Relaxed structures from a DFT study of atomic Cl adsorbed on amorphous HfO2 with 6.7 OH per nm²

They can include metastable forms and reference structures, such as a clean host or a free molecule. Learned potentials proposed many of the starting structures, and made any amorphous part.

A slab (ClH14Hf28O63, net moment 1 μB), relaxed in r2SCAN+rVV10 with the first 49 atoms held:
106
Lattice="11.0452 0 0 -0.3012 10.8186 0 0 0 30" pbc="T T F"
H 3.936 6.808 5
O 4.146 7.473 5.655
H 0.503 1.544 6.021
H 2.618 3.776 6.006
O 1.034 0.885 6.479
O 1.971 3.436 6.627
H 6.892 8.544 6.691
O 1.544 9.102 6.869
O 9.528 8.735 7.066
Hf 3.057 7.979 7.209
H 4.377 10.627 7.22
O 2.018 6.307 7.3
O 4.565 9.685 7.311
O 6.901 8.257 7.61
Hf -0.088 9.996 7.559
O 10.165 4.413 7.75
Hf 2.333 1.742 7.914
O 4.261 1.958 7.916
Hf 1.026 4.792 7.981
H 6.879 6.044 7.958
O 9.872 0.572 8.287
O 6.962 5.309 8.578
O 7.571 2.533 8.751
Hf 8.725 8.243 8.782
O 1.72 0.124 8.932
Hf 5.617 9.168 9.042
O 1.548 3.061 9.13
Hf 8.717 4.309 9.109
O 3.958 7.954 9.117
Hf 5.618 2.347 9.356
O 9.403 6.454 9.389
O 10.53 9.066 9.431
O 5.564 0.263 9.567
Hf 8.797 1.012 9.78
O 7.66 9.826 9.836
O 0.983 5.385 9.872
O 5.046 4.194 9.951
O 6.887 7.56 9.973
O 9.74 2.813 10.215
Hf 6.206 5.764 10.69
O 1.466 8.172 10.661
Hf 0.733 10.249 10.7
Hf -0.152 6.857 10.828
Hf 0.517 3.438 10.92
O 7.726 4.499 10.956
O 4.279 2.079 11.061
O 6.846 1.814 11.203
Hf 3.387 7.977 11.179
O 5.192 9.052 11.168
O 10.12 0.257 11.207
O 4.154 6.106 11.318
O 0.866 1.421 11.36
O 2.747 10.17 11.528
O 10.32 5.011 11.593
Hf 5.248 0.331 11.672
Hf 4.018 4.011 11.774
O 9.402 8.133 11.78
Hf 7.345 8.682 11.806
O 2.091 3.644 12.136
O 6.712 6.865 12.485
O 6.735 10.449 12.547
O 5.765 4.225 12.596
Hf 7.471 3.091 12.654
O 0.431 9.899 12.731
O 0.382 6.843 12.899
Hf 10.786 1.039 13.152
O 8.85 1.659 13.183
O 3.028 8.09 13.23
O -0.083 3.135 13.268
O 4.357 0.167 13.475
Hf 10.222 5.116 13.595
Hf 2.246 10.036 13.733
O 8.277 4.672 13.79
Hf 10.158 8.539 13.763
H 5.785 4.867 13.878
O 3.18 5.118 13.918
O 7.943 8.71 13.881
O 6.481 1.81 14.003
O 1.554 1.216 14.103
Hf 1.864 3.314 14.208
Hf 7.94 0.161 14.33
O 3.868 2.811 14.357
Hf 7.421 6.674 14.405
Hf 1.95 6.759 14.367
O 9.649 10.45 14.385
O 9.47 6.789 14.629
O 0.761 5.045 14.824
O 5.866 5.3 14.804
O 0.992 8.557 14.84
Hf 4.916 1.243 15.099
O 6.002 10.469 15.537
O 3.059 10.628 15.674
Hf 4.239 4.585 15.784
H 5.943 9.536 15.816
O 6.623 7.58 15.988
O 3.062 6.437 16.081
Cl 8.549 1.6 16.335
O 2.387 3.563 16.273
H 2.452 10.655 16.418
O 5.215 2.77 16.55
H 6.089 7.057 16.605
H 1.739 4.075 16.768
H 6.097 2.804 16.945
H 3.254 6.862 16.922
O 4.898 5.421 17.487
H 5.418 4.961 18.148

A slab (ClH14Hf28O63, net moment 1 μB), relaxed in r2SCAN+rVV10 with the first 49 atoms held:
106
Lattice="11.0452 0 0 -0.3012 10.8186 0 0 0 30" pbc="T T F"
H 3.936 6.808 5
O 4.146 7.473 5.655
H 0.503 1.544 6.021
H 2.618 3.776 6.006
O 1.034 0.885 6.479
O 1.971 3.436 6.627
H 6.892 8.544 6.691
O 1.544 9.102 6.869
O 9.528 8.735 7.066
Hf 3.057 7.979 7.209
H 4.377 10.627 7.22
O 2.018 6.307 7.3
O 4.565 9.685 7.311
O 6.901 8.257 7.61
Hf -0.088 9.996 7.559
O 10.165 4.413 7.75
Hf 2.333 1.742 7.914
O 4.261 1.958 7.916
Hf 1.026 4.792 7.981
H 6.879 6.044 7.958
O 9.872 0.572 8.287
O 6.962 5.309 8.578
O 7.571 2.533 8.751
Hf 8.725 8.243 8.782
O 1.72 0.124 8.932
Hf 5.617 9.168 9.042
O 1.548 3.061 9.13
Hf 8.717 4.309 9.109
O 3.958 7.954 9.117
Hf 5.618 2.347 9.356
O 9.403 6.454 9.389
O 10.53 9.066 9.431
O 5.564 0.263 9.567
Hf 8.797 1.012 9.78
O 7.66 9.826 9.836
O 0.983 5.385 9.872
O 5.046 4.194 9.951
O 6.887 7.56 9.973
O 9.74 2.813 10.215
Hf 6.206 5.764 10.69
O 1.466 8.172 10.661
Hf 0.733 10.249 10.7
Hf -0.152 6.857 10.828
Hf 0.517 3.438 10.92
O 7.726 4.499 10.956
O 4.279 2.079 11.061
O 6.846 1.814 11.203
Hf 3.387 7.977 11.179
O 5.192 9.052 11.168
O 10.11 0.263 11.236
O 0.851 1.405 11.347
O 4.163 6.108 11.322
O 2.786 10.195 11.541
Hf 5.18 0.32 11.644
O 10.288 5.043 11.565
Hf 4.013 4.023 11.788
O 9.4 8.139 11.773
Hf 7.353 8.652 11.771
O 2.111 3.652 12.153
O 6.72 6.846 12.47
O 6.736 10.451 12.466
Hf 7.493 3.105 12.63
O 5.773 4.195 12.614
O 0.443 9.903 12.739
O 0.388 6.858 12.884
O -0.062 3.164 13.072
Hf 10.827 1.066 13.227
O 8.857 1.662 13.225
O 3.047 8.087 13.212
O 4.484 0.098 13.536
Hf 10.237 5.105 13.569
Hf 2.284 10.053 13.739
O 8.288 4.672 13.789
Hf 10.181 8.544 13.753
O 7.906 8.714 13.845
O 1.729 1.181 13.927
H 5.808 4.854 13.891
O 3.21 5.13 13.935
O 6.562 1.827 14.082
Hf 7.904 0.101 14.158
Hf 1.83 3.277 14.267
Hf 1.964 6.759 14.345
O 3.89 2.828 14.393
Hf 7.436 6.669 14.398
O 9.604 10.435 14.393
O 9.478 6.8 14.603
O 0.782 5.073 14.774
O 5.892 5.305 14.808
O 1.011 8.573 14.829
Hf 4.934 1.297 15.113
O 3.108 10.664 15.703
O 6.25 10.679 15.735
Cl 10.785 2.284 15.76
Hf 4.235 4.642 15.79
O 6.706 7.563 16.02
O 3.073 6.486 16.073
H 6.165 9.764 16.059
O 2.446 3.617 16.295
H 2.479 10.746 16.427
O 5.181 2.803 16.598
H 6.144 7.046 16.618
H 1.724 3.991 16.809
H 3.258 6.928 16.905
H 5.868 2.863 17.264
O 4.933 5.505 17.479
H 5.48 5.099 18.152

A slab (ClH14Hf28O63, net moment 1 μB), relaxed in r2SCAN+rVV10 with the first 49 atoms held:
106
Lattice="11.0452 0 0 -0.3012 10.8186 0 0 0 30" pbc="T T F"
H 3.936 6.808 5
O 4.146 7.473 5.655
H 0.503 1.544 6.021
H 2.618 3.776 6.006
O 1.034 0.885 6.479
O 1.971 3.436 6.627
H 6.892 8.544 6.691
O 1.544 9.102 6.869
O 9.528 8.735 7.066
Hf 3.057 7.979 7.209
H 4.377 10.627 7.22
O 2.018 6.307 7.3
O 4.565 9.685 7.311
O 6.901 8.257 7.61
Hf -0.088 9.996 7.559
O 10.165 4.413 7.75
Hf 2.333 1.742 7.914
O 4.261 1.958 7.916
Hf 1.026 4.792 7.981
H 6.879 6.044 7.958
O 9.872 0.572 8.287
O 6.962 5.309 8.578
O 7.571 2.533 8.751
Hf 8.725 8.243 8.782
O 1.72 0.124 8.932
Hf 5.617 9.168 9.042
O 1.548 3.061 9.13
Hf 8.717 4.309 9.109
O 3.958 7.954 9.117
Hf 5.618 2.347 9.356
O 9.403 6.454 9.389
O 10.53 9.066 9.431
O 5.564 0.263 9.567
Hf 8.797 1.012 9.78
O 7.66 9.826 9.836
O 0.983 5.385 9.872
O 5.046 4.194 9.951
O 6.887 7.56 9.973
O 9.74 2.813 10.215
Hf 6.206 5.764 10.69
O 1.466 8.172 10.661
Hf 0.733 10.249 10.7
Hf -0.152 6.857 10.828
Hf 0.517 3.438 10.92
O 7.726 4.499 10.956
O 4.279 2.079 11.061
O 6.846 1.814 11.203
Hf 3.387 7.977 11.179
O 5.192 9.052 11.168
O 10.098 0.262 11.236
O 4.155 6.11 11.318
O 0.851 1.417 11.359
O 2.76 10.192 11.524
Hf 5.184 0.325 11.647
O 10.317 5.007 11.587
Hf 4.019 4.022 11.796
O 9.406 8.143 11.778
Hf 7.35 8.64 11.784
O 2.096 3.609 12.114
O 6.729 6.846 12.475
O 6.725 10.443 12.489
O 5.779 4.226 12.599
Hf 7.464 3.1 12.661
O 0.436 9.921 12.745
O 0.393 6.854 12.875
Hf 10.799 1.04 13.171
O 3.043 8.116 13.229
O 8.857 1.67 13.303
O -0.072 3.131 13.274
O 4.404 0.172 13.489
Hf 10.238 5.128 13.585
O 8.299 4.651 13.832
Hf 10.184 8.557 13.771
Hf 2.268 10.054 13.78
H 5.712 4.973 13.867
O 3.162 5.122 13.854
O 7.916 8.722 13.857
O 1.578 1.215 14.102
O 6.53 1.81 14.052
Hf 7.87 0.079 14.196
Hf 1.889 3.333 14.198
O 3.895 2.834 14.299
Hf 1.977 6.76 14.358
O 9.608 10.474 14.439
Hf 7.464 6.66 14.451
O 9.512 6.803 14.587
O 0.77 5.058 14.809
O 5.802 5.408 14.777
O 1 8.571 14.822
Hf 4.892 1.299 15.125
O 3.114 10.662 15.695
O 6.197 10.737 15.747
Hf 4.231 4.66 15.84
O 3.077 6.492 16.061
O 2.381 3.608 16.242
O 7.1 7.348 16.196
H 5.945 9.96 16.295
H 3.285 10.028 16.423
O 5.119 2.798 16.56
H 1.738 4.119 16.747
H 3.454 7.194 16.654
H 6.352 7.619 16.753
H 5.498 2.93 17.434
Cl 4.581 8.65 17.511
O 4.898 5.183 17.592
H 4.892 6.047 18.017
